CsAgCdSe2 (Cmme)

CsAgCdSe2 was modelled from CsAuCdSe2 (Cmme; itself a constructed crystal) by replacing Au by Ag.

Method
r2SCAN: meta-GGA DFT (our DFT code), gave the structure
HSE06: hybrid DFT (VASP), at the r2SCAN geometry
PBEsol: plane-wave DFT (our DFT code), relaxed for itself
SevenNet-0: machine-learned potential, relaxed for itself

Computing times, on virtual CPUs of a shared AMD EPYC server
Method | k-points | One run
r2SCAN (our DFT code) | 4×4×4 | 89 s on 1 CPU
PBEsol (our DFT code) | 4×4×4 | 54 s on 1 CPU
r2SCAN+D3(BJ)-ATM (our DFT code) | 4×4×4 | 48 s on 1 CPU
TASK (VASP) | 4×4×4 | not given
HSE06 (VASP) | 3×3×2 | not given
DD-r2SCANH (our DFT code) | 3×3×2 | 95 s on 2 CPUs
SevenNet-0 | n/a | under 1 s on 1 CPU
One run is the wall time to compute the 10-atom cell from scratch, at fixed geometry with those k-points, plus any analysis of its bands, orbitals and charges, which differs between methods. One run of DD-r2SCANH (our DFT code) leaves out the run for its permittivity.

Properties
Property | r2SCAN | HSE06 | PBEsol | SevenNet-0
Band gap (eV) | 2.10 | 2.56 | 1.56 | n/a
Formation energy (eV/atom) | −0.853 | n/a | −0.673 | −0.711
Volume per atom (Å³) | 31.48 | n/a | 29.85 | 33.36
Mean static permittivity | 9.8 | n/a | 11.1 | n/a
Bulk modulus (GPa) | n/a | n/a | 19 | 12
Harmonic-mean electron mass (m_e) | 0.276 | n/a | 0.237 | n/a
Harmonic-mean hole mass (m_e) | 0.85 | n/a | 0.70 | n/a
Mean electronic permittivity | 4.95 | n/a | 5.79 | n/a
Shear modulus (GPa) | n/a | n/a | 8 | 5

In r2SCAN the gap is indirect; the valence edge is mainly Se p and Ag d; the conduction edge is mainly Cs s and Se s. TASK in the program VASP disagrees on the harmonic-mean electron mass, giving 0.370 m_e. The hybrid DD-r2SCANH in our DFT code disagrees on the band gap, giving 3.22 eV.

Stability
At 0 K, r2SCAN finds no imaginary vibration at the zone centre.

Structure
Orthorhombic, Cmme (No. 67), with a = 6.554 Å, b = 14.728 Å, c = 6.522 Å
Se 8m (0, 0.1110, 0.214)
Cd 4a (1/4, 0, 0)
Cs 4g (0, 1/4, 0.735)
Ag 4d (0, 0, 1/2)

Cd has 4 Se at 2.70 Å.